Relaxed point defects in Sc4ZnSnS12Ga2 (P21)

Each is one defect in a periodic cell, named by the atoms that it adds and removes. Nearby atoms may have rearranged, and its site needn't be the most stable one. Unless it was free, the lattice is the bulk crystal's, which may come from another functional.

One S vacancy (Ga8S47Sc16Sn4Zn4, charge +2), relaxed in r2SCAN:
79
Lattice="-7.5024 0 10.1468 7.501 0 10.1615 -7.5017 12.4183 -0.0073" pbc="T T T"
S -0.947 1.358 0.171
Sc -4.742 7.71 1.535
S -6.559 7.432 3.401
S -2.817 7.445 3.377
S -2.821 2.206 3.583
S 0.942 2.245 3.558
Sc -2.83 4.841 3.658
S -6.551 10.936 4.816
Ga -4.685 2.496 4.928
Ga -0.978 2.502 4.916
S -4.693 4.751 5.34
S -0.873 4.753 5.3
Ga -6.557 8.691 5.282
Ga -2.822 8.712 5.257
Sc -8.402 10.978 6.52
S -8.44 8.37 6.58
S -4.686 8.353 6.592
S -0.96 8.371 6.596
Sc -4.738 10.94 6.57
S -4.687 1.211 6.784
S -0.939 1.217 6.758
S 2.811 1.196 6.782
S -10.329 11.247 8.342
S -6.578 11.155 8.386
S -2.815 11.238 8.369
S -6.637 4.019 8.532
S 0.871 3.986 8.484
Sc -6.613 1.318 8.629
Sc -2.77 1.455 8.624
S -2.766 4.086 8.562
Sc 0.849 1.31 8.663
Sc 4.771 1.445 8.652
Zn -8.456 3.649 9.943
Sn -4.717 3.784 9.912
Sn 2.785 3.787 9.89
Zn -0.924 3.645 9.952
S -6.552 7.565 10.013
S 0.965 7.581 9.996
S -10.317 7.676 9.968
S -2.815 7.659 9.994
S -0.97 1.356 10.327
S 2.816 1.409 10.332
Zn -6.565 9.884 10.291
Zn 0.947 9.896 10.283
S -4.688 1.415 10.362
Sn -2.796 10.042 10.449
Sn -10.303 10.058 10.424
Sc -8.399 7.641 11.662
Sc -0.848 7.636 11.66
Sc -4.752 7.711 11.683
S -8.56 4.977 11.838
S -0.826 4.974 11.846
S -0.841 10.248 11.798
S -12.263 10.313 11.771
S -8.355 10.25 11.791
S -4.764 10.295 11.79
S -4.687 5.019 12.025
S 2.818 5.043 11.954
Sc -6.833 4.849 13.509
Sc -2.548 4.889 13.523
S -2.825 7.408 13.542
S -6.554 7.385 13.576
S 0.944 2.196 13.749
S -2.825 2.274 13.72
Sc 0.953 4.813 13.81
Ga -4.692 1.895 14.863
S -6.574 10.903 14.942
S -2.81 10.941 15.01
S -10.331 10.964 15.029
Ga -0.906 2.514 15.075
Ga -2.809 8.706 15.426
S -0.996 4.764 15.458
Ga -6.577 8.681 15.459
S -4.686 8.356 16.735
Sc -8.396 10.978 16.674
Sc -4.74 10.998 16.663
S -0.946 1.217 16.91
S -6.564 11.163 18.521
S -2.777 4.057 18.654

One S vacancy (Ga8S47Sc16Sn4Zn4, charge -2), relaxed in r2SCAN:
79
Lattice="-7.5024 0 10.1468 7.501 0 10.1615 -7.5017 12.4183 -0.0073" pbc="T T T"
Sc -4.887 7.688 1.888
S -2.741 7.495 3.399
S -6.719 7.437 3.539
S 0.909 2.149 3.568
S -2.843 2.188 3.581
Sc -2.861 4.835 3.62
S -6.597 10.932 4.841
Ga -0.979 2.489 4.895
Ga -4.678 2.482 4.955
S -0.942 4.735 5.294
Ga -2.793 8.782 5.263
S -4.691 4.707 5.401
Ga -6.598 8.734 5.386
S -4.664 8.4 6.589
S -0.933 8.379 6.594
Sc -8.433 11.015 6.606
Sc -4.749 11.052 6.554
S -1.003 1.161 6.735
S 2.81 1.209 6.722
S -8.487 8.366 6.654
S -4.687 1.185 6.818
S 0.592 3.868 8.155
S -10.328 11.14 8.428
S -6.545 11.163 8.386
S -2.819 11.272 8.364
S -6.638 3.979 8.511
S -2.768 3.996 8.535
Sc 0.912 1.466 8.614
Sc 4.686 1.611 8.609
Sc -6.663 1.32 8.664
Sc -2.74 1.363 8.694
Sn 2.746 4.42 9.437
Zn -0.883 3.639 9.939
Zn -8.503 3.697 9.942
Sn -4.715 3.754 9.866
S -2.795 7.639 9.943
S -6.556 7.534 10.016
S 1.052 7.537 10.118
S 2.793 1.906 10.199
Sn -10.326 9.347 10.197
S -0.924 1.339 10.331
S 6.51 1.383 10.325
Zn -6.61 9.882 10.285
S -4.711 1.389 10.372
Zn 1.021 9.87 10.367
Sn -2.775 10.038 10.409
Sc -0.892 7.51 11.662
Sc -4.706 7.657 11.653
S -8.449 10.14 11.676
S -12.123 10.224 11.715
S -4.75 10.254 11.75
Sc -8.238 7.613 11.821
S -0.847 10.188 11.791
S -0.896 4.933 11.877
S -8.507 5.02 11.858
S -4.681 5.013 11.918
S 2.828 5.186 12.139
S -2.814 7.411 13.521
S -6.482 7.403 13.594
S -2.793 2.161 13.713
S 0.978 2.156 13.75
Sc -6.656 4.73 13.708
Sc -2.722 4.771 13.726
Sc 0.994 4.769 13.776
Ga -4.686 2.501 15.016
Ga -0.911 2.482 15.039
S -6.532 10.908 14.983
S -2.815 10.922 15.026
S -10.296 11.004 15.038
S -4.7 4.742 15.357
Ga -2.809 8.693 15.412
S -0.923 4.722 15.453
Ga -6.535 8.698 15.476
Sc -8.376 11.018 16.708
Sc -4.691 11.019 16.747
S -4.66 8.35 16.767
S -0.916 1.175 16.888
S -2.513 3.996 18.349
S -6.566 11.129 18.573

One S vacancy (Ga8S47Sc16Sn4Zn4, charge -1, atomic moments summing to 0.7 μB), loosely relaxed in r2SCAN:
79
Lattice="-7.5024 0 10.1468 7.501 0 10.1615 -7.5017 12.4183 -0.0073" pbc="T T T"
Sc -4.889 7.736 1.813
S -2.774 7.478 3.373
S -6.684 7.433 3.508
S -2.829 2.181 3.562
S 0.921 2.152 3.563
Sc -2.816 4.821 3.602
S -6.596 10.933 4.832
Ga -4.676 2.489 4.922
Ga -0.966 2.485 4.878
Ga -2.802 8.773 5.242
S -4.689 4.723 5.33
S -0.937 4.726 5.31
Ga -6.591 8.729 5.369
Sc -4.748 11.044 6.537
S -8.48 8.373 6.641
S -4.665 8.401 6.582
S -0.946 8.388 6.585
Sc -8.436 11.012 6.589
S -0.981 1.19 6.743
S 2.812 1.22 6.742
S -4.68 1.206 6.796
S 0.718 3.931 8.308
S -10.327 11.161 8.41
S -6.55 11.158 8.383
S -2.817 11.267 8.354
S -6.645 4.002 8.497
S -2.762 4.013 8.522
Sc -6.641 1.332 8.634
Sc 0.884 1.385 8.614
Sc 4.723 1.541 8.601
Sc -2.752 1.375 8.673
Sn 2.75 4.061 9.692
Sn -4.715 3.783 9.862
Zn -0.919 3.649 9.965
Zn -8.46 3.701 9.973
S -6.56 7.551 10.034
S -2.807 7.661 9.957
S 1.026 7.549 10.088
Sn -10.317 9.366 10.172
S -0.934 1.347 10.321
S 6.528 1.386 10.308
S 2.809 1.627 10.255
Zn -6.61 9.894 10.306
Zn 1.001 9.89 10.337
S -4.709 1.415 10.352
Sn -2.782 10.057 10.42
Sc -0.898 7.538 11.664
Sc -4.709 7.68 11.669
S -12.136 10.235 11.684
S -8.462 10.154 11.679
Sc -8.237 7.634 11.838
S -0.845 10.207 11.791
S -4.752 10.28 11.763
S -0.912 4.946 11.886
S -8.477 5.022 11.878
S -4.678 5.03 11.921
S 2.842 5.172 12.041
S -2.814 7.42 13.528
S -6.485 7.408 13.608
S -2.805 2.168 13.697
S 0.972 2.157 13.724
Sc -6.629 4.739 13.73
Sc -2.74 4.785 13.74
Sc 0.957 4.767 13.753
Ga -4.682 2.493 15.019
Ga -0.924 2.481 15.007
S -6.536 10.921 14.975
S -2.811 10.935 15.019
S -10.306 11.002 15.024
S -4.694 4.735 15.382
Ga -2.811 8.704 15.415
S -0.923 4.714 15.463
Ga -6.54 8.711 15.483
Sc -8.381 11.018 16.689
Sc -4.692 11.029 16.731
S -4.663 8.373 16.772
S -0.926 1.206 16.882
S -2.651 4.056 18.522
S -6.57 11.152 18.551

One Zn vacancy (Ga8S48Sc16Sn4Zn3, charge -2), relaxed in r2SCAN:
79
Lattice="-7.5024 0 10.1468 7.501 0 10.1615 -7.5017 12.4183 -0.0073" pbc="T T T"
Sc -4.727 7.694 1.511
S -6.556 7.419 3.396
S -2.815 7.433 3.362
S -2.828 2.194 3.57
S 0.945 2.184 3.59
Sc -2.762 4.847 3.616
S -6.565 10.931 4.788
Ga -4.688 2.513 4.906
Ga -0.951 2.507 4.872
Ga -2.836 8.737 5.218
S -4.698 4.752 5.289
Ga -6.559 8.703 5.27
S -0.939 4.739 5.353
S -8.445 8.382 6.562
S -4.684 8.392 6.571
S -0.954 8.384 6.555
Sc -8.342 11.009 6.586
Sc -4.79 11.034 6.584
S -0.963 1.239 6.743
S -4.691 1.224 6.774
S 2.831 1.25 6.776
S -10.328 11.237 8.376
S -6.566 11.164 8.36
S -2.812 11.226 8.378
S -6.671 3.966 8.51
S 0.843 3.98 8.516
Sc 0.878 1.226 8.603
Sc -6.621 1.312 8.626
Sc -2.76 1.449 8.628
Sc 4.743 1.43 8.629
S -2.761 4.074 8.553
Sn -4.735 3.833 9.89
Sn 2.774 3.78 9.881
Zn -8.439 3.648 10.041
Zn -0.935 3.645 10.025
S -6.534 7.33 9.997
S 0.956 7.545 9.998
S -10.337 7.654 9.951
S -2.791 7.664 9.969
S -0.963 1.343 10.305
S 6.547 1.327 10.317
S -4.694 1.44 10.335
S 2.813 1.41 10.339
Zn 0.939 9.858 10.274
Sn -10.205 10.033 10.487
Sn -2.851 10.043 10.505
Sc -8.304 7.606 11.579
Sc -4.823 7.739 11.597
Sc -0.891 7.569 11.668
S -12.264 10.279 11.735
S -8.301 10.159 11.794
S -0.824 10.212 11.78
S -4.784 10.261 11.772
S -8.456 4.922 11.941
S -0.933 4.951 11.925
S 2.815 5.026 11.944
S -4.663 5.02 11.969
S -2.819 7.439 13.519
S -6.562 7.419 13.554
S -2.814 2.198 13.722
S 0.945 2.177 13.729
Sc -6.615 4.814 13.755
Sc -2.76 4.849 13.777
Sc 0.895 4.801 13.774
Ga -0.942 2.49 15.025
S -6.564 10.942 14.966
S -10.331 10.983 15.034
S -2.788 10.987 15.043
Ga -4.679 2.531 15.056
S -4.689 4.768 15.438
Ga -6.559 8.703 15.409
Ga -2.797 8.741 15.375
S -0.929 4.722 15.511
S -4.674 8.397 16.713
Sc -8.415 10.982 16.679
Sc -4.715 11.011 16.681
S -0.94 1.213 16.901
S -6.562 11.153 18.522
S -2.747 4.052 18.709

One Zn vacancy (Ga8S48Sc16Sn4Zn3, charge -1, atomic moments summing to 0.6 μB), relaxed in r2SCAN:
79
Lattice="-7.5024 0 10.1468 7.501 0 10.1615 -7.5017 12.4183 -0.0073" pbc="T T T"
Sc -4.756 7.671 1.526
S -6.571 7.417 3.399
S -2.846 7.431 3.401
S -2.83 2.193 3.567
S 0.941 2.183 3.588
Sc -2.78 4.816 3.638
S -6.555 10.927 4.753
Ga -4.695 2.513 4.904
Ga -0.955 2.501 4.874
S -4.706 4.753 5.294
Ga -6.558 8.707 5.27
Ga -2.835 8.74 5.266
S -0.948 4.734 5.359
Sc -8.334 11.025 6.545
S -8.441 8.395 6.566
S -4.695 8.401 6.587
S -0.961 8.39 6.598
Sc -4.789 11.05 6.553
S -0.961 1.238 6.744
S -4.688 1.231 6.774
S 2.839 1.251 6.772
S -10.324 11.221 8.331
S -6.559 11.166 8.324
S -2.816 11.232 8.362
S -6.65 4.019 8.543
S 0.842 3.975 8.527
Sc 0.887 1.228 8.601
Sc -6.619 1.329 8.616
Sc -2.751 1.44 8.632
Sc 4.746 1.44 8.627
S -2.752 4.058 8.559
Sn -4.709 3.801 9.909
Sn 2.774 3.774 9.888
Zn -8.441 3.638 10.026
Zn -0.93 3.635 10.034
S -10.357 7.543 9.972
S 0.95 7.551 9.999
S -2.841 7.657 10.001
S -6.635 7.686 10.06
S -0.956 1.328 10.306
S 6.556 1.33 10.31
S -4.693 1.42 10.341
S 2.822 1.402 10.337
Zn 0.965 9.87 10.265
Sn -10.198 9.934 10.37
Sn -2.821 10.048 10.473
S -8.132 10.013 11.522
Sc -8.43 7.489 11.722
Sc -0.892 7.567 11.669
Sc -4.773 7.82 11.724
S -12.182 10.266 11.702
S -0.807 10.214 11.764
S -4.726 10.297 11.811
S -8.441 4.905 11.941
S -0.944 4.954 11.925
S -4.708 5.086 11.938
S 2.811 5.015 11.957
S -2.817 7.442 13.538
S -6.58 7.408 13.594
S -2.825 2.2 13.709
S 0.937 2.177 13.731
Sc -6.607 4.795 13.789
Sc -2.775 4.838 13.767
Sc 0.881 4.794 13.776
S -6.578 10.926 14.944
Ga -0.953 2.495 15.02
S -10.314 10.971 15.008
S -2.794 10.985 15.016
Ga -4.681 2.525 15.054
S -4.686 4.764 15.444
Ga -2.799 8.749 15.394
S -0.947 4.727 15.504
Ga -6.572 8.699 15.452
Sc -4.723 11.028 16.649
S -4.675 8.409 16.73
Sc -8.409 10.999 16.672
S -0.938 1.221 16.897
S -6.554 11.169 18.514
S -2.749 4.056 18.711

One Sc vacancy (Ga8S48Sc15Sn4Zn4, charge -3), relaxed in r2SCAN:
79
Lattice="-7.5024 0 10.1468 7.501 0 10.1615 -7.5017 12.4183 -0.0073" pbc="T T T"
Sc -4.764 7.707 1.558
S -6.555 7.425 3.412
S -2.818 7.457 3.384
S -2.804 2.235 3.591
S 0.922 2.221 3.6
Sc -2.769 4.852 3.627
S -6.524 10.904 4.7
Ga -4.684 2.525 4.905
Ga -0.948 2.535 4.957
S -4.701 4.77 5.289
S -0.939 4.805 5.342
Ga -2.867 8.742 5.278
Ga -6.718 8.801 5.347
S -8.466 8.057 6.524
Sc -4.883 11 6.458
S -4.722 8.383 6.577
S -0.957 8.368 6.581
S -4.7 1.225 6.755
S 2.826 1.234 6.765
S -0.934 1.253 6.754
S -10.207 11.184 8.26
S -2.821 11.23 8.349
S -6.482 11.177 8.416
Sc -2.705 1.349 8.544
S -6.649 3.988 8.527
S -2.747 4.039 8.545
S 0.846 3.996 8.543
Sc 0.853 1.221 8.577
Sc -6.612 1.29 8.603
Sc 4.737 1.43 8.612
Sn -4.698 3.76 9.876
Sn 2.781 3.785 9.889
Zn -8.435 3.647 10.026
Zn -0.941 3.613 10.026
S -10.342 7.633 9.986
S -6.54 7.562 10.019
S -2.81 7.645 9.987
S 0.94 7.579 10.023
S -0.961 1.319 10.312
S 6.547 1.338 10.304
S -4.677 1.39 10.31
S 2.823 1.422 10.334
Zn -6.552 9.899 10.256
Zn 0.932 9.899 10.303
Sn -10.322 10.055 10.324
Sn -2.793 10.032 10.423
Sc -8.394 7.596 11.661
Sc -0.879 7.555 11.734
Sc -4.733 7.686 11.709
S -8.383 10.209 11.743
S -0.859 10.224 11.802
S -12.246 10.292 11.762
S -4.745 10.265 11.793
S -0.944 4.941 11.92
S -8.45 4.967 11.913
S -4.688 5.016 11.937
S 2.822 5.039 11.949
S -2.835 7.435 13.534
S -6.573 7.438 13.556
S -2.832 2.2 13.712
S 0.956 2.191 13.715
Sc -6.618 4.816 13.768
Sc 0.887 4.835 13.773
Sc -2.766 4.861 13.774
S -2.881 10.937 14.931
Ga -0.942 2.486 15.002
S -6.591 10.918 14.958
S -10.297 10.972 15.039
Ga -4.694 2.526 15.06
S -4.695 4.773 15.436
S -0.939 4.709 15.502
Ga -6.539 8.699 15.46
Ga -2.695 8.799 15.472
Sc -4.612 10.982 16.605
S -4.675 8.364 16.734
Sc -8.388 10.969 16.685
S -0.94 1.213 16.887
S -6.544 11.157 18.529
S -2.744 4.059 18.703

One Sc vacancy (Ga8S48Sc15Sn4Zn4, charge -2, atomic moments summing to 0.6 μB), relaxed in r2SCAN:
79
Lattice="-7.5024 0 10.1468 7.501 0 10.1615 -7.5017 12.4183 -0.0073" pbc="T T T"
Sc -4.763 7.694 1.549
S -6.556 7.432 3.414
S -2.82 7.458 3.377
S -2.806 2.231 3.59
S 0.92 2.218 3.601
Sc -2.77 4.845 3.628
S -6.6 10.893 4.759
Ga -4.686 2.525 4.903
Ga -0.951 2.543 4.953
S -4.701 4.769 5.29
S -0.941 4.808 5.344
Ga -2.854 8.738 5.264
Ga -6.705 8.735 5.364
Sc -4.841 11.004 6.506
S -8.467 8.07 6.559
S -4.711 8.389 6.576
S -0.951 8.385 6.571
S -0.942 1.25 6.748
S -4.696 1.22 6.754
S 2.822 1.23 6.76
S -10.215 11.198 8.264
S -2.809 11.232 8.342
S -6.469 11.174 8.403
Sc -2.711 1.379 8.549
S -6.651 3.992 8.525
S -2.749 4.049 8.546
S 0.847 4.003 8.538
Sc -6.613 1.308 8.608
Sc 0.844 1.271 8.563
Sc 4.738 1.446 8.611
Sn -4.701 3.769 9.877
Sn 2.782 3.792 9.889
Zn -8.435 3.649 10.028
Zn -0.941 3.624 10.025
S -10.347 7.638 9.976
S -6.539 7.566 10.013
S -2.812 7.644 9.982
S 0.941 7.57 10.017
S -0.956 1.325 10.301
S 6.545 1.337 10.302
S -4.677 1.397 10.309
S 2.812 1.424 10.321
Zn -6.561 9.895 10.255
Zn 0.931 9.887 10.291
Sn -10.317 10.05 10.327
Sn -2.791 10.027 10.418
Sc -0.879 7.544 11.722
Sc -8.398 7.587 11.658
Sc -4.738 7.676 11.703
S -8.382 10.215 11.74
S -0.855 10.218 11.79
S -12.253 10.291 11.75
S -4.746 10.279 11.787
S -0.943 4.943 11.923
S -8.45 4.97 11.914
S -4.688 5.021 11.94
S 2.816 5.038 11.953
S -2.833 7.431 13.533
S -6.573 7.444 13.551
S -2.83 2.194 13.71
S 0.953 2.188 13.715
Sc -6.62 4.812 13.77
Sc -2.768 4.843 13.777
Sc 0.886 4.822 13.78
S -2.827 10.909 14.931
Ga -0.943 2.486 15.002
S -6.546 10.925 14.965
S -10.318 10.974 15.029
Ga -4.693 2.526 15.053
S -4.696 4.77 15.437
S -0.941 4.71 15.504
Ga -6.536 8.696 15.451
Ga -2.703 8.733 15.475
S -4.671 8.371 16.739
Sc -8.385 10.987 16.667
Sc -4.635 10.99 16.668
S -0.94 1.214 16.887
S -6.547 11.155 18.522
S -2.745 4.064 18.703

One Ga vacancy (Ga7S48Sc16Sn4Zn4, charge -3), relaxed in r2SCAN:
79
Lattice="-7.5024 0 10.1468 7.501 0 10.1615 -7.5017 12.4183 -0.0073" pbc="T T T"
Sc -4.76 7.637 1.555
S -6.542 7.42 3.403
S -2.811 7.444 3.39
S -2.765 2.187 3.541
S 0.892 2.173 3.547
Sc -2.791 4.791 3.656
Ga -4.718 2.48 4.789
S -6.568 10.943 4.782
Ga -0.94 2.5 4.859
S -4.641 4.725 5.317
Ga -6.561 8.695 5.258
Ga -2.804 8.753 5.255
S -0.937 4.735 5.364
Sc -8.395 11.023 6.503
Sc -4.732 11.065 6.504
S -8.45 8.429 6.564
S -4.685 8.417 6.574
S -0.949 8.446 6.594
S -4.651 1.23 6.74
S -0.94 1.229 6.747
S 2.783 1.228 6.747
S -10.319 11.23 8.342
S -6.567 11.152 8.364
S -2.832 11.217 8.354
Sc -6.694 1.343 8.506
Sc 4.824 1.464 8.501
S -6.641 4.027 8.528
Sc 0.901 1.343 8.622
Sc -2.777 1.471 8.609
S 0.864 3.986 8.584
S -2.759 4.057 8.605
Sn -4.742 3.769 9.945
Sn 2.819 3.761 9.948
Zn -8.434 3.665 10.015
S 0.946 7.539 10.02
S -10.316 7.636 9.972
S -6.551 7.558 10.01
S -2.818 7.617 9.987
Zn -0.933 3.629 10.09
S -0.957 1.308 10.281
S -4.719 1.383 10.287
S 2.858 1.378 10.291
S 6.548 1.36 10.295
Zn 0.932 9.848 10.266
Zn -6.569 9.866 10.269
Sn -10.291 10.011 10.415
Sn -2.79 9.993 10.416
Sc -8.381 7.519 11.697
Sc -0.883 7.479 11.741
Sc -4.743 7.642 11.716
S -12.261 10.271 11.743
S -8.35 10.214 11.776
S -0.85 10.203 11.772
S -4.758 10.273 11.752
S -8.44 4.961 11.926
S -0.942 4.939 11.954
S -4.66 5.037 11.98
S 2.801 5.032 11.983
S -2.84 7.428 13.527
S -6.571 7.433 13.575
S -2.918 2.184 13.657
S 1.05 2.171 13.66
Sc -6.582 4.762 13.804
Sc -2.667 4.623 13.931
Sc 0.792 4.605 13.929
Ga -4.654 2.477 14.944
S -6.559 10.955 14.931
S -10.323 10.983 14.993
S -2.806 10.976 15.001
Ga -6.577 8.738 15.442
Ga -2.818 8.718 15.372
S -4.742 4.722 15.473
S -0.935 4.955 15.542
S -4.682 8.421 16.724
Sc -4.742 11.068 16.657
Sc -8.396 11.18 16.674
S -0.938 1.24 16.88
S -6.543 11.143 18.52
S -2.755 4.09 18.711

One Ga vacancy (Ga7S48Sc16Sn4Zn4, charge -2, atomic moments summing to 0.6 μB), relaxed in r2SCAN:
79
Lattice="-7.5024 0 10.1468 7.501 0 10.1615 -7.5017 12.4183 -0.0073" pbc="T T T"
Sc -4.759 7.648 1.554
S -6.564 7.397 3.414
S -2.813 7.449 3.385
S -2.782 2.196 3.563
S 0.915 2.185 3.576
Sc -2.775 4.811 3.65
S -6.573 10.938 4.781
Ga -4.693 2.512 4.85
Ga -0.942 2.5 4.875
S -4.653 4.763 5.3
Ga -6.556 8.698 5.259
Ga -2.801 8.758 5.251
S -0.938 4.736 5.372
Sc -8.395 11.005 6.511
Sc -4.732 11.058 6.502
S -8.451 8.388 6.552
S -4.682 8.416 6.57
S -0.948 8.447 6.588
S -4.653 1.238 6.761
S -0.939 1.216 6.752
S 2.785 1.235 6.77
S -10.318 11.228 8.342
S -6.567 11.149 8.364
S -2.836 11.217 8.353
Sc -6.695 1.328 8.531
Sc 4.825 1.45 8.526
S -6.651 4.017 8.52
Sc 0.896 1.333 8.635
Sc -2.77 1.462 8.62
S 0.862 3.985 8.557
S -2.758 4.056 8.574
Sn -4.738 3.772 9.909
Sn 2.816 3.765 9.915
Zn -8.434 3.656 10.021
S 0.954 7.537 10.017
S -10.32 7.634 9.975
S -6.548 7.555 10.009
S -2.822 7.619 9.985
Zn -0.935 3.636 10.054
S -0.956 1.323 10.301
S -4.709 1.398 10.31
S 2.848 1.391 10.314
S 6.548 1.354 10.316
Zn 0.935 9.848 10.263
Zn -6.57 9.865 10.271
Sn -10.293 10.01 10.415
Sn -2.792 9.997 10.416
Sc -8.381 7.529 11.692
Sc -0.881 7.498 11.712
Sc -4.745 7.651 11.71
S -12.263 10.27 11.746
S -8.353 10.214 11.775
S -0.848 10.199 11.77
S -4.757 10.27 11.758
S -0.944 4.942 11.925
S -8.441 4.961 11.925
S -4.69 5.032 11.955
S 2.826 5.031 11.959
S -2.818 7.413 13.537
S -6.569 7.437 13.57
S 1.013 2.206 13.745
S -2.867 2.232 13.761
Sc 0.871 4.637 13.815
Sc -2.75 4.675 13.819
Sc -6.603 4.784 13.798
S -6.559 10.961 14.932
Ga -4.675 2.518 15.013
S -10.322 10.99 14.993
S -2.801 10.972 15.002
Ga -6.579 8.742 15.439
Ga -2.825 8.723 15.377
S -0.941 4.653 15.483
S -4.736 4.769 15.459
S -4.685 8.42 16.722
Sc -4.741 11.062 16.656
Sc -8.395 11.173 16.676
S -0.938 1.238 16.899
S -6.539 11.141 18.519
S -2.745 4.081 18.704

One Sn vacancy (Ga8S48Sc16Sn3Zn4, charge -4), relaxed in r2SCAN:
79
Lattice="-7.5024 0 10.1468 7.501 0 10.1615 -7.5017 12.4183 -0.0073" pbc="T T T"
S -0.92 1.344 0.172
Sc -4.83 7.718 1.481
S -6.59 7.407 3.375
S -2.823 7.442 3.357
S -2.823 2.198 3.565
S 0.937 2.189 3.589
Sc -2.771 4.86 3.596
S -6.507 10.962 4.848
Ga -4.688 2.522 4.903
Ga -0.95 2.5 4.871
Ga -6.528 8.722 5.213
Ga -2.816 8.7 5.248
S -0.948 4.733 5.34
S -4.689 4.758 5.271
S -8.433 8.396 6.526
Sc -8.354 10.98 6.521
S -4.688 8.363 6.563
S -0.942 8.353 6.564
S -0.938 1.218 6.745
Sc -4.619 11.009 6.658
S -4.683 1.229 6.769
S 2.806 1.24 6.79
S -10.321 11.211 8.351
S -6.58 11.157 8.395
S -2.816 11.167 8.401
S -6.629 4.01 8.52
S -2.715 3.999 8.506
S 0.861 3.964 8.537
Sc 4.747 1.212 8.637
Sc -6.62 1.319 8.64
Sc 0.889 1.28 8.639
Sc -2.76 1.411 8.617
Sn 2.817 3.739 9.884
Sn -4.671 3.868 9.878
S 0.975 7.567 9.94
Zn -8.434 3.637 10.011
Zn -0.933 3.648 10.043
S -2.84 7.326 9.961
S -6.578 7.583 9.952
S -10.322 7.669 9.988
S -0.961 1.32 10.307
S -4.67 1.461 10.329
S 2.804 1.378 10.368
Zn -6.414 9.904 10.378
Zn 0.74 9.89 10.362
Sn -10.303 10.048 10.479
Sc -1.045 7.755 11.515
Sc -4.574 7.882 11.532
Sc -8.312 7.604 11.633
S -12.312 10.302 11.739
S -0.937 10.132 11.79
S -8.328 10.24 11.78
S -4.702 10.251 11.758
S -0.926 4.901 11.943
S -8.447 4.959 11.905
S 2.818 5.029 11.925
S -4.71 5.018 11.964
S -6.53 7.418 13.531
S -2.817 7.427 13.531
S 0.943 2.184 13.744
Sc -6.607 4.841 13.747
Sc 0.871 4.838 13.743
Sc -2.762 4.86 13.721
S -2.825 2.186 13.754
Ga -0.941 2.512 15.043
S -10.309 10.939 15.005
S -6.623 10.964 15.01
S -2.81 11.002 15.048
Ga -4.696 2.529 15.074
Ga -2.811 8.753 15.347
S -4.694 4.765 15.43
Ga -6.592 8.724 15.373
S -0.944 4.744 15.496
S -4.691 8.41 16.686
Sc -4.776 11.009 16.682
Sc -8.505 10.983 16.817
S -0.925 1.233 16.91
S -6.543 11.177 18.559
S -2.74 3.986 18.686

One Sn vacancy (Ga8S48Sc16Sn3Zn4, charge -3, atomic moments summing to 0.6 μB), loosely relaxed in r2SCAN:
79
Lattice="-7.5024 0 10.1468 7.501 0 10.1615 -7.5017 12.4183 -0.0073" pbc="T T T"
S -0.927 1.328 0.171
Sc -4.782 7.684 1.498
S -6.56 7.419 3.396
S -2.812 7.434 3.361
S -2.82 2.195 3.569
S 0.947 2.194 3.58
Sc -2.765 4.846 3.604
S -6.516 10.951 4.823
Ga -4.688 2.523 4.903
Ga -0.942 2.504 4.867
Ga -6.524 8.723 5.249
Ga -2.815 8.701 5.248
S -0.935 4.736 5.339
S -4.689 4.76 5.274
S -8.435 8.399 6.544
Sc -8.36 10.989 6.505
S -4.678 8.367 6.576
S -0.947 8.354 6.571
Sc -4.621 11.019 6.644
S -0.94 1.223 6.741
S -4.683 1.232 6.77
S 2.799 1.24 6.787
S -10.327 11.227 8.338
S -6.587 11.151 8.38
S -2.82 11.166 8.387
S -6.644 3.99 8.525
S 0.856 3.966 8.542
Sc 4.741 1.217 8.635
Sc -6.63 1.303 8.636
Sc 0.885 1.284 8.639
Sc -2.757 1.437 8.61
S -2.741 4.051 8.555
Sn 2.815 3.736 9.885
Sn -4.709 3.815 9.902
Zn -8.446 3.624 10.016
Zn -0.93 3.644 10.049
S 0.995 7.518 9.97
S -10.315 7.65 9.967
S -6.559 7.563 9.976
S -2.771 7.723 10.003
S -0.968 1.324 10.306
S -4.672 1.425 10.333
Zn 0.795 9.841 10.314
Zn -6.459 9.89 10.345
S 2.797 1.374 10.366
Sn -10.309 10.029 10.437
Sc -8.327 7.583 11.638
Sc -0.947 7.676 11.612
Sc -4.633 7.9 11.616
S -1.011 10.085 11.632
S -12.307 10.279 11.728
S -4.721 10.26 11.715
S -8.354 10.229 11.762
S -0.94 4.926 11.937
S -8.44 4.952 11.908
S 2.822 5.014 11.936
S -4.678 5.067 11.936
S -6.54 7.428 13.541
S -2.81 7.425 13.551
S -2.824 2.192 13.749
S 0.941 2.188 13.741
Sc -6.598 4.838 13.745
Sc -2.765 4.851 13.749
Sc 0.877 4.827 13.752
Ga -0.942 2.51 15.045
S -10.313 10.936 14.993
S -6.625 10.959 14.988
S -2.809 10.988 15.023
Ga -4.694 2.528 15.075
S -4.695 4.767 15.433
Ga -6.597 8.727 15.393
Ga -2.815 8.745 15.373
S -0.938 4.745 15.501
S -4.697 8.411 16.699
Sc -4.777 11.016 16.659
Sc -8.51 10.988 16.8
S -0.928 1.227 16.907
S -6.542 11.158 18.542
S -2.742 3.982 18.689
